Relaxed structures from a DFT study of an O vacancy near the interface of amorphous Al2O3 on amorphous InGaZnO4

They can include metastable forms and reference structures, such as a clean host or a free molecule. Learned potentials proposed many of the starting structures, and made any amorphous part.

A reaction's end (Al52Ga20H2In20O157Zn20), relaxed in r2SCAN:
271
Lattice="11 0 0 0 11 0 0 0 25.6374" pbc="T T T"
Ga 8.332 3.754 0.254
O 7.365 9.519 0.35
In 2.541 3.911 0.478
O 5.677 7.118 0.549
Zn 6.882 0.305 0.757
Zn 3.59 0.508 0.75
O 1.33 7.698 0.861
O 9.039 5.348 0.972
Ga 5.647 5.265 1.074
In 3.593 7.522 1.086
O 5.774 3.24 1.163
O 3.783 5.392 1.304
In 9.191 9.028 1.279
In 0.021 6.117 1.375
O 9.028 2.717 1.639
Zn 10.939 2.822 1.646
O 3.192 9.747 1.605
O 0.296 0.859 1.657
O 3.043 2.2 1.682
Zn 1.25 9.61 1.719
O 0.933 4.376 2.221
O 5.549 0.329 2.284
Ga 5.663 2.135 2.572
O 8.6 10.695 2.573
O 6.393 5.554 2.848
O 9.584 7.262 2.782
Zn 8.423 5.649 2.884
Ga 10.279 0.253 3.07
O 4.349 7.702 3.079
Ga 2.801 2.026 3.478
Zn 8.768 2.797 3.549
O 0.32 9.672 3.479
In 4.202 9.888 3.471
O 1.121 6.723 3.557
O 7.037 2.059 3.817
O 4.531 2.729 3.928
Zn 5.005 4.726 4.003
Ga 1.381 4.87 3.978
Ga 10.737 7.898 4.049
O 2.856 0.363 4.193
O 9.285 4.475 4.293
Zn 2.924 7.115 4.28
In 6.063 7.368 4.339
In 7.337 10.932 4.27
O 1.625 3.014 4.432
O 10.088 1.444 4.473
O 5.95 9.438 4.501
O 3.212 5.197 4.577
Zn 1.535 10.16 4.997
O 2.92 8.826 5.123
O 7.862 6.932 5.209
Ga 5.689 2.438 5.508
Zn 0.059 3.008 5.65
O 6.157 4.242 5.553
O 8.763 10.046 5.565
O 10.709 8.119 5.837
O 0.838 4.955 5.868
O 6.622 0.961 6.031
In 8.267 5.002 6.003
O 5 6.835 6.119
In 2.766 4.042 6.39
In 9.783 0.558 6.507
O 4.115 2.321 6.598
In 8.7 8.245 6.707
O 0.839 10.756 6.731
Zn 0.304 6.521 6.825
In 3.856 8.318 6.944
O 9.69 2.64 7.02
Zn 2.688 0.934 7.088
O 1.449 2.55 7.185
O 4.136 10.412 7.324
Zn 5.621 5.411 7.366
O 9.439 6.278 7.458
O 1.757 7.679 7.641
In 6.334 10.833 7.721
O 7.396 4.439 7.822
O 7.033 8.84 7.872
Ga 0.804 9.285 7.878
O 3.978 4.513 8.034
O 8.43 0.42 8.167
In 8.054 2.55 8.497
Ga 4.381 2.714 8.546
O 10.1 9.025 8.604
O 6.047 1.881 8.664
In 0.228 3.055 8.817
O 3.282 1.186 9.121
Zn 8.509 5.501 9.057
O 4.174 8.346 9.064
Ga 3.842 10.242 9.229
O 5.905 6.124 9.263
O 1.921 9.774 9.35
O 10.913 1.124 9.559
O 9.407 3.786 9.642
Zn 2.256 7.636 9.604
In 6.273 8.151 9.688
O 5.64 10.419 9.871
O 1.712 3.892 9.993
In 9.327 10.924 10.007
Zn 1.608 0.521 10.129
Ga 9.979 7.884 10.122
O 8.31 7.058 10.241
Ga 4.684 5.277 10.325
O 4.547 3.409 10.377
O 0.493 6.931 10.385
Zn 6.068 1.314 10.574
O 8.026 1.488 10.608
O 3.198 6.407 10.766
Ga 2.888 2.984 11.175
O 9.77 9.357 11.289
In 1.261 5.342 11.575
O 2.179 1.389 11.713
In 9.176 2.835 11.689
O 3.387 9.353 11.828
O 5.438 5.919 12.006
Zn 7.521 6.259 11.964
Ga 4.226 7.5 11.978
O 5.899 8.475 11.956
O 10.945 3.712 12.153
O 5.202 1.233 12.265
Zn 5.026 10.328 12.338
O 8.126 4.517 12.389
O 2.861 4.22 12.512
O 10.145 1.112 12.771
Ga 0.967 1.28 13.076
Ga 9.814 8.896 13.077
O 8.313 7.723 13.202
Ga 2.297 9.124 13.321
Zn 4.366 4.876 13.419
O 0.569 8.251 13.406
O 3.262 7.344 13.509
Ga 5.942 2.034 13.702
O 0.668 5.569 13.666
O 7.8 2.185 13.795
Ga 6.71 8.434 13.753
Al 0.021 3.98 13.899
O 1.519 10.75 13.929
O 5.887 3.839 14.021
O 6.283 10.191 14.043
Al 7.772 4.054 14.053
O 1.024 2.603 14.328
Al 0.692 6.962 14.644
O 9.502 9.91 14.554
In 9.321 1.037 14.772
O 9.492 3.867 14.822
O 7.482 5.57 15.025
O 3.118 9.229 15.101
O 5.755 7.603 15.199
O 4.151 5.688 15.333
Al 3.674 7.505 15.314
O 5.345 1.438 15.389
O 10.235 7.216 15.583
Al 1.95 10.428 15.668
Al 6.219 10.919 15.653
O 3.088 3.388 15.841
Al 5.849 5.667 15.816
O 2.004 6.765 15.762
Al 8.678 6.461 16.024
Al 9.843 8.957 16.015
Al 1.405 2.518 16.094
Al 2.508 5.043 16.1
O 7.865 0.263 16.218
O 2.249 0.996 16.31
O 8.214 8.217 16.337
O 10.543 1.865 16.388
Al 4.608 2.739 16.423
O 0.72 4.252 16.368
O 0.459 9.661 16.385
Al 9.852 3.557 16.656
O 5.759 4.081 16.778
O 5.554 9.745 16.771
Al 6.533 8.207 16.903
O 8.093 2.776 17.188
O 8.934 5.121 17.181
O 3.996 7.674 17.265
O 6.657 6.383 17.351
Al 7.305 4.281 17.607
O 2.726 10.151 17.687
Al 7.938 1.129 17.76
Al 4.207 9.323 17.814
O 4.293 1.907 17.934
O 2.62 5.211 17.869
O 1.542 2.53 18.111
Al 0.982 9.57 18.1
Al 2.637 1.032 18.159
Al 2.767 6.887 18.298
O 10.292 3.466 18.512
Al 1.135 4.319 18.46
O 1.388 7.927 18.541
O 6.506 0.528 18.619
O 10.209 9.08 18.606
Al 10.915 1.791 18.741
O 6.795 8.501 18.68
O 9.356 0.812 18.761
O 0.099 5.736 18.803
O 0.876 0.186 18.871
Al 7.231 6.782 19.105
Al 9.47 5.014 19.206
Al 10.703 7.408 19.245
O 7.495 4.698 19.315
O 8.953 6.803 19.353
Al 5.124 1.482 19.464
O 4.598 9.345 19.588
Al 6.426 9.97 19.741
Al 9.531 10.311 19.682
O 3.354 0.835 19.902
O 3.491 6.774 19.913
O 1.825 4.294 20.286
O 5.979 6.375 20.296
O 5.994 2.789 20.417
O 0.465 1.888 20.526
O 8.021 10.216 20.493
Al 6.171 4.614 20.738
Al 4.899 7.762 20.673
Al 1.025 0.173 20.756
O 2.077 9.706 20.808
O 5.608 0.332 20.87
O 9.819 4.656 20.937
Al 2.982 5.464 20.966
O 0.134 7.409 20.966
Al 3.782 10.397 20.959
O 10.477 10.374 21.131
Al 1.338 3.046 21.443
O 6.266 8.762 21.405
O 4.399 4.56 21.546
Al 1.7 8.119 21.692
Al 6.587 1.672 21.782
Al 0.146 5.72 21.778
O 3.693 8.314 21.934
O 1.917 6.284 22.116
Al 7.577 9.689 22.107
O 8.263 2.316 22.186
Al 8.862 4.093 22.319
O 7.225 4.848 22.255
O 2.741 2.474 22.422
O 1.118 0.369 22.587
O 0.536 4.016 22.658
O 3.925 10.931 22.757
Al 4.16 3.416 22.881
Al 10.675 10.241 22.916
O 7.038 0.167 23.014
O 9.865 5.956 23.047
O 9.049 9.114 22.957
O 5.624 2.438 23.099
O 0.78 8.721 23.209
Al 2.571 0.916 23.298
O 5.079 6.403 23.446
Al 9.152 7.449 23.417
Al 4.308 7.92 23.515
Al 6.604 5.712 23.687
Al 8.652 1.666 23.823
Al 5.398 10.849 23.754
O 10.01 0.56 24.112
O 9.308 3.54 24.115
O 5.514 9.114 24.108
O 7.61 7.142 24.163
Al 0.073 3.982 24.334
O 4.055 3.53 24.647
H 10.422 7.204 24.701
O 3.089 8.141 24.719
Al 1.414 8.572 24.867
O 2.284 0.808 24.976
Al 5.709 2.675 25.003
O 6.693 4.579 25.073
O 5.201 0.841 25.208
O 7.508 1.984 25.171
H 10.04 7.718 25.18
Al 6.581 8.215 25.199
O 0.93 5.187 25.267
Al 0.511 0.775 25.411
O 0.532 2.618 25.355
O 0.573 9.967 25.508

A reaction's end (Al52Ga20H2In20O157Zn20), relaxed in r2SCAN:
271
Lattice="11 0 0 0 11 0 0 0 25.6374" pbc="T T T"
H 9.232 7.665 0.023
O 0.15 9.766 0.14
Ga 8.331 3.751 0.294
O 7.437 9.566 0.254
In 2.601 3.921 0.518
O 5.705 7.185 0.626
Zn 6.822 0.297 0.66
Zn 3.495 0.497 0.667
O 1.331 7.681 1.032
Ga 5.7 5.308 1.071
O 9.047 5.319 1.074
In 3.582 7.511 1.07
In 9.254 9.06 1.131
O 5.808 3.224 1.171
O 3.84 5.388 1.327
In 0.025 6.07 1.286
O 3.033 2.155 1.646
O 9.09 2.653 1.601
Zn 0.011 2.784 1.613
O 3.27 9.761 1.585
O 0.355 0.822 1.696
Zn 1.37 9.593 1.768
O 0.947 4.357 2.226
O 5.744 0.29 2.348
O 8.78 10.545 2.547
Ga 5.804 2.115 2.578
O 9.636 7.475 2.619
O 6.415 5.554 2.858
Zn 8.459 5.785 2.943
Ga 10.371 0.233 3.131
O 4.315 7.682 3.08
Ga 2.862 1.997 3.456
Zn 8.872 2.847 3.508
O 0.413 9.666 3.502
In 4.263 9.859 3.46
O 1.072 6.668 3.629
O 7.175 2.05 3.81
O 4.602 2.678 3.894
Zn 5.01 4.689 3.982
Ga 1.363 4.827 3.994
Ga 10.753 7.925 4.01
O 2.912 0.328 4.159
In 7.375 10.903 4.179
O 9.337 4.531 4.26
Zn 2.89 7.09 4.263
In 6.046 7.319 4.317
O 1.677 2.968 4.426
O 10.129 1.439 4.494
O 6.014 9.382 4.457
O 3.219 5.169 4.567
Zn 1.611 10.154 5.036
O 7.918 6.891 5.073
O 2.958 8.793 5.13
Ga 5.705 2.406 5.521
O 6.18 4.207 5.532
O 8.776 10.048 5.53
Zn 0.125 2.926 5.681
O 10.685 8.087 5.802
O 0.851 4.894 5.893
O 6.596 0.89 5.966
In 8.282 4.972 5.979
O 5.047 6.802 6.129
In 2.792 4.018 6.386
In 9.778 0.53 6.536
O 4.131 2.3 6.591
In 8.691 8.222 6.647
O 0.841 10.727 6.73
Zn 0.298 6.499 6.787
In 3.875 8.273 6.947
O 9.704 2.619 7.028
Zn 2.722 0.906 7.11
O 1.482 2.514 7.202
O 4.14 10.375 7.318
Zn 5.644 5.381 7.383
O 9.42 6.266 7.417
O 1.753 7.653 7.625
In 6.348 10.807 7.691
O 7.418 4.423 7.807
O 7.028 8.796 7.813
Ga 0.81 9.264 7.892
O 3.991 4.49 8.028
O 8.426 0.401 8.186
In 8.07 2.545 8.524
O 6.059 1.87 8.648
Ga 4.392 2.699 8.562
O 10.106 9.008 8.594
In 0.236 3.042 8.819
Zn 8.524 5.501 9.048
O 3.315 1.151 9.118
O 4.189 8.307 9.06
Ga 3.863 10.2 9.23
O 5.92 6.095 9.274
O 1.939 9.745 9.346
O 10.935 1.089 9.506
Zn 2.248 7.585 9.593
O 9.431 3.797 9.656
In 6.298 8.132 9.669
O 5.682 10.383 9.826
O 1.688 3.891 10.017
Zn 1.632 0.504 10.105
Ga 9.98 7.892 10.126
In 9.336 10.954 10.059
O 8.309 7.062 10.231
Ga 4.69 5.271 10.348
O 4.528 3.405 10.387
O 0.478 6.909 10.375
Zn 6.082 1.272 10.558
O 8.033 1.53 10.601
O 3.196 6.391 10.771
Ga 2.873 2.997 11.203
O 9.757 9.357 11.297
In 1.197 5.316 11.604
O 2.166 1.387 11.688
In 9.179 2.858 11.739
O 3.393 9.353 11.806
O 5.434 5.917 12.021
Zn 7.527 6.288 11.979
Ga 4.226 7.498 11.97
O 5.904 8.47 11.958
O 5.198 1.216 12.237
O 10.958 3.662 12.268
O 8.116 4.545 12.396
Zn 5.012 10.316 12.372
O 2.833 4.222 12.546
O 10.105 1.036 12.719
Ga 0.924 1.254 13.023
Ga 9.806 8.945 13.106
O 8.312 7.755 13.219
Ga 2.298 9.121 13.306
Zn 4.35 4.888 13.437
O 0.555 8.281 13.403
O 3.261 7.359 13.502
O 0.58 5.617 13.633
Ga 5.931 2.03 13.675
O 7.787 2.181 13.74
Ga 6.699 8.439 13.769
O 1.538 10.749 13.894
O 5.873 3.833 14.015
Al 0.069 3.994 14.064
Al 7.746 4.063 14.053
O 6.26 10.195 14.051
O 0.967 2.487 14.335
Al 0.658 6.99 14.637
O 9.505 9.942 14.602
In 9.316 1.074 14.771
O 9.433 3.794 14.835
O 7.471 5.591 15.026
O 3.138 9.247 15.091
O 5.745 7.617 15.22
O 4.136 5.708 15.339
Al 3.656 7.521 15.319
O 5.323 1.452 15.364
O 10.221 7.247 15.606
Al 1.964 10.448 15.633
O 1.985 6.789 15.737
Al 6.191 10.933 15.657
O 3.082 3.413 15.815
Al 5.836 5.707 15.825
O 0.673 4.275 16.045
Al 8.656 6.5 16.033
Al 1.42 2.529 16.073
Al 2.457 5.06 16.077
Al 9.849 8.984 16.075
O 7.83 0.322 16.208
O 2.262 1.007 16.299
Al 4.609 2.772 16.395
O 8.199 8.253 16.352
O 0.494 9.669 16.365
O 10.538 1.88 16.482
Al 9.822 3.585 16.658
O 5.755 4.114 16.768
O 5.545 9.758 16.79
Al 6.53 8.23 16.934
O 8.078 2.814 17.235
O 8.932 5.156 17.18
O 3.966 7.673 17.292
O 6.654 6.403 17.365
Al 7.29 4.331 17.619
O 2.748 10.176 17.698
Al 7.9 1.156 17.765
Al 4.206 9.32 17.846
O 4.313 1.945 17.911
O 2.52 5.219 17.851
O 1.552 2.602 18.042
Al 2.647 1.071 18.132
Al 1.006 9.597 18.078
Al 2.738 6.884 18.332
O 10.323 3.531 18.486
O 10.191 9.103 18.537
Al 10.884 1.802 18.604
O 1.382 7.962 18.573
O 6.497 0.534 18.651
O 9.323 0.816 18.745
Al 1.163 4.312 18.656
O 6.763 8.512 18.715
O 0.878 0.229 18.803
O 0.127 5.76 18.894
Al 7.214 6.793 19.144
Al 9.468 5.056 19.221
O 7.478 4.75 19.328
O 8.951 6.843 19.333
Al 10.7 7.449 19.279
Al 5.128 1.523 19.458
O 4.569 9.357 19.629
Al 9.478 10.305 19.643
Al 6.399 9.973 19.809
O 3.353 0.916 19.875
O 3.457 6.746 19.947
O 5.952 6.396 20.338
O 0.442 1.949 20.409
O 5.993 2.811 20.439
O 1.873 4.248 20.36
O 8.011 10.172 20.535
Al 0.976 0.237 20.686
Al 4.854 7.774 20.727
Al 6.15 4.63 20.778
O 2.075 9.796 20.803
O 5.577 0.362 20.882
Al 3.761 10.495 20.93
O 9.781 4.719 20.953
O 0.101 7.497 21.016
Al 2.942 5.485 21.066
O 10.462 10.379 21.057
Al 1.281 2.998 21.492
O 6.218 8.781 21.461
O 4.374 4.572 21.617
Al 1.682 8.211 21.729
Al 6.598 1.673 21.804
Al 0.042 5.804 21.851
O 3.621 8.266 21.981
O 8.257 2.347 22.241
O 1.823 6.305 22.165
Al 7.62 9.593 22.165
O 7.172 4.844 22.297
Al 8.867 4.211 22.4
O 0.977 0.566 22.491
O 2.687 2.471 22.523
O 0.437 3.99 22.663
O 3.854 10.949 22.74
Al 10.63 10.268 22.84
Al 4.142 3.382 22.909
O 7.006 0.104 23.02
O 9.118 9.069 23.029
O 5.606 2.401 23.119
O 9.71 5.919 23.104
O 0.908 9.01 23.203
Al 2.449 0.85 23.305
O 5.003 6.406 23.57
Al 4.169 7.899 23.594
Al 6.574 5.768 23.694
Al 5.34 10.838 23.716
Al 9.293 7.457 23.843
Al 8.658 1.691 23.855
O 7.529 7.219 24.105
O 9.972 0.518 24.151
O 9.31 3.509 24.21
O 5.35 9.129 24.208
Al 0.102 3.864 24.355
H 10.89 7.323 24.565
O 4.066 3.499 24.681
O 2.888 8.031 24.756
O 2.093 0.421 24.947
Al 1.135 8.387 24.886
Al 5.696 2.65 25.015
O 6.723 4.637 25.113
O 5.13 0.825 25.201
O 7.47 1.96 25.178
Al 6.545 8.253 25.184
O 0.566 2.479 25.333
O 0.985 5.057 25.283
Al 0.375 0.645 25.46

A reaction's end (Al52Ga20H2In20O157Zn20), relaxed in r2SCAN:
271
Lattice="11 0 0 0 11 0 0 0 25.6374" pbc="T T T"
Ga 8.332 3.755 0.254
O 7.366 9.521 0.345
In 2.542 3.911 0.478
O 5.679 7.119 0.55
Zn 3.587 0.51 0.749
Zn 6.886 0.305 0.761
O 1.332 7.699 0.863
O 9.04 5.348 0.973
Ga 5.648 5.266 1.073
In 3.594 7.523 1.087
O 5.774 3.24 1.163
O 3.784 5.393 1.302
In 9.194 9.03 1.274
In 0.021 6.117 1.377
O 9.03 2.716 1.638
Zn 10.941 2.823 1.645
O 3.195 9.75 1.605
O 0.296 0.858 1.656
O 3.043 2.2 1.682
Zn 1.252 9.612 1.72
O 0.935 4.376 2.221
O 5.563 0.329 2.295
Ga 5.668 2.136 2.574
O 8.6 10.697 2.568
O 6.393 5.553 2.848
O 9.584 7.264 2.78
Zn 8.423 5.652 2.885
Ga 10.279 0.253 3.069
O 4.347 7.702 3.08
Ga 2.803 2.027 3.478
Zn 8.772 2.8 3.548
O 0.32 9.673 3.479
In 4.202 9.888 3.474
O 1.12 6.722 3.558
O 7.041 2.067 3.82
O 4.532 2.73 3.928
Zn 5.004 4.727 4.003
Ga 1.38 4.87 3.979
Ga 10.736 7.899 4.048
O 2.856 0.364 4.193
O 9.287 4.479 4.292
Zn 2.923 7.115 4.281
In 6.061 7.368 4.339
In 7.332 10.934 4.264
O 1.624 3.014 4.432
O 10.09 1.445 4.471
O 5.949 9.437 4.504
O 3.211 5.197 4.577
Zn 1.534 10.163 4.998
O 2.917 8.826 5.123
O 7.861 6.93 5.208
Ga 5.689 2.44 5.51
O 6.155 4.245 5.554
O 8.761 10.046 5.558
Zn 0.062 3.006 5.653
O 10.707 8.12 5.837
O 0.839 4.955 5.87
O 6.617 0.958 6.027
In 8.268 5.001 6.003
O 4.997 6.835 6.119
In 2.767 4.045 6.393
In 9.779 0.559 6.502
O 4.115 2.324 6.599
In 8.697 8.246 6.704
O 0.836 10.758 6.731
Zn 0.302 6.522 6.825
In 3.854 8.319 6.943
O 9.689 2.641 7.018
Zn 2.689 0.936 7.09
O 1.45 2.551 7.186
O 4.133 10.413 7.323
Zn 5.622 5.412 7.366
O 9.438 6.279 7.458
O 1.756 7.681 7.641
In 6.332 10.834 7.719
O 7.397 4.439 7.821
O 7.033 8.841 7.87
Ga 0.802 9.287 7.878
O 3.979 4.515 8.038
O 8.428 0.421 8.162
In 8.055 2.55 8.497
Ga 4.382 2.714 8.548
O 10.099 9.028 8.605
O 6.048 1.881 8.663
In 0.228 3.055 8.819
O 3.282 1.187 9.122
Zn 8.509 5.502 9.057
O 4.173 8.347 9.063
Ga 3.841 10.243 9.229
O 5.906 6.125 9.262
O 1.92 9.775 9.35
O 10.913 1.126 9.562
O 9.407 3.787 9.642
Zn 2.255 7.636 9.604
In 6.273 8.152 9.687
O 5.64 10.418 9.868
O 1.713 3.892 9.994
In 9.327 10.92 10.001
Zn 1.608 0.521 10.131
Ga 9.979 7.883 10.123
O 8.31 7.058 10.241
Ga 4.683 5.277 10.322
O 4.548 3.41 10.378
O 0.492 6.93 10.384
Zn 6.07 1.312 10.573
O 8.028 1.486 10.606
O 3.198 6.407 10.765
Ga 2.889 2.984 11.176
O 9.77 9.357 11.289
In 1.261 5.342 11.575
O 2.18 1.389 11.714
In 9.177 2.832 11.688
O 3.386 9.353 11.827
O 5.438 5.918 12.004
Zn 7.521 6.257 11.963
Ga 4.226 7.5 11.977
O 5.899 8.475 11.955
O 10.946 3.71 12.152
O 5.203 1.232 12.264
Zn 5.025 10.327 12.339
O 8.127 4.516 12.389
O 2.86 4.22 12.513
O 10.145 1.112 12.774
Ga 0.967 1.28 13.077
Ga 9.813 8.896 13.077
O 8.313 7.722 13.201
Ga 2.297 9.124 13.321
Zn 4.367 4.877 13.417
O 0.569 8.251 13.406
O 3.263 7.344 13.508
Ga 5.942 2.034 13.701
O 0.665 5.569 13.665
O 7.8 2.184 13.796
Ga 6.71 8.433 13.753
Al 0.02 3.978 13.898
O 1.52 10.75 13.93
O 5.887 3.839 14.021
O 6.283 10.19 14.043
Al 7.772 4.053 14.053
O 1.025 2.604 14.329
Al 0.692 6.961 14.643
O 9.502 9.909 14.554
In 9.321 1.036 14.773
O 9.493 3.865 14.822
O 7.482 5.569 15.024
O 3.118 9.228 15.101
O 5.755 7.602 15.2
O 4.151 5.687 15.333
Al 3.674 7.504 15.313
O 5.344 1.438 15.388
O 10.236 7.216 15.583
Al 1.951 10.427 15.668
Al 6.219 10.918 15.652
O 3.089 3.388 15.842
Al 5.849 5.666 15.816
O 2.004 6.764 15.761
Al 8.678 6.461 16.023
Al 9.843 8.956 16.016
Al 1.405 2.517 16.094
Al 2.508 5.043 16.1
O 7.865 0.262 16.218
O 2.249 0.995 16.31
O 8.214 8.216 16.337
O 10.544 1.865 16.39
Al 4.608 2.738 16.423
O 0.72 4.252 16.37
O 0.459 9.66 16.385
Al 9.853 3.557 16.656
O 5.759 4.081 16.778
O 5.555 9.745 16.771
Al 6.533 8.206 16.903
O 8.093 2.775 17.188
O 8.934 5.121 17.182
O 3.996 7.673 17.265
O 6.657 6.382 17.351
Al 7.305 4.28 17.607
O 2.727 10.15 17.687
Al 7.937 1.129 17.76
Al 4.207 9.322 17.814
O 4.294 1.907 17.934
O 2.62 5.211 17.869
O 1.543 2.529 18.112
Al 0.983 9.569 18.1
Al 2.637 1.031 18.158
Al 2.768 6.887 18.299
O 10.292 3.466 18.512
Al 1.136 4.319 18.46
O 1.389 7.926 18.542
O 6.506 0.528 18.62
O 10.209 9.079 18.605
Al 10.915 1.79 18.739
O 6.795 8.5 18.68
O 9.356 0.811 18.761
O 0.099 5.736 18.804
O 0.876 0.185 18.871
Al 7.231 6.782 19.105
Al 9.471 5.013 19.206
Al 10.703 7.408 19.245
O 7.495 4.697 19.315
O 8.953 6.802 19.354
Al 5.124 1.482 19.464
O 4.598 9.344 19.588
Al 6.426 9.969 19.741
Al 9.531 10.31 19.682
O 3.355 0.834 19.902
O 3.491 6.773 19.913
O 1.826 4.293 20.286
O 5.979 6.375 20.296
O 5.993 2.788 20.419
O 0.465 1.887 20.526
O 8.021 10.216 20.494
Al 6.171 4.613 20.739
Al 4.899 7.761 20.673
Al 1.025 0.173 20.755
O 2.078 9.706 20.809
O 5.607 0.331 20.87
O 9.819 4.655 20.938
Al 2.982 5.463 20.967
O 0.134 7.409 20.967
Al 3.783 10.397 20.96
O 10.478 10.372 21.13
Al 1.338 3.045 21.442
O 6.267 8.761 21.405
O 4.399 4.559 21.548
Al 1.701 8.119 21.693
Al 6.586 1.67 21.783
Al 0.146 5.72 21.778
O 3.693 8.313 21.935
O 1.917 6.284 22.116
Al 7.577 9.688 22.107
O 8.262 2.315 22.187
Al 8.861 4.091 22.319
O 7.225 4.847 22.256
O 2.741 2.473 22.422
O 1.117 0.369 22.585
O 0.537 4.015 22.658
O 3.926 10.931 22.758
Al 4.16 3.414 22.882
Al 10.675 10.24 22.915
O 7.038 0.166 23.014
O 9.867 5.956 23.048
O 9.05 9.113 22.957
O 5.624 2.435 23.101
O 0.78 8.722 23.21
Al 2.571 0.915 23.297
O 5.078 6.403 23.449
Al 9.153 7.449 23.416
Al 4.307 7.92 23.516
Al 6.604 5.712 23.688
Al 8.652 1.666 23.823
Al 5.398 10.849 23.756
O 10.01 0.559 24.112
O 9.308 3.54 24.114
O 5.514 9.114 24.108
O 7.611 7.142 24.162
Al 0.073 3.983 24.333
O 4.055 3.529 24.648
H 10.426 7.203 24.698
O 3.089 8.142 24.719
Al 1.413 8.572 24.869
O 2.281 0.805 24.975
Al 5.708 2.673 25.004
O 6.694 4.579 25.074
O 5.201 0.839 25.212
O 7.508 1.984 25.172
H 10.043 7.714 25.18
Al 6.582 8.215 25.198
O 0.93 5.188 25.267
Al 0.51 0.774 25.41
O 0.532 2.618 25.355
O 0.569 9.966 25.51
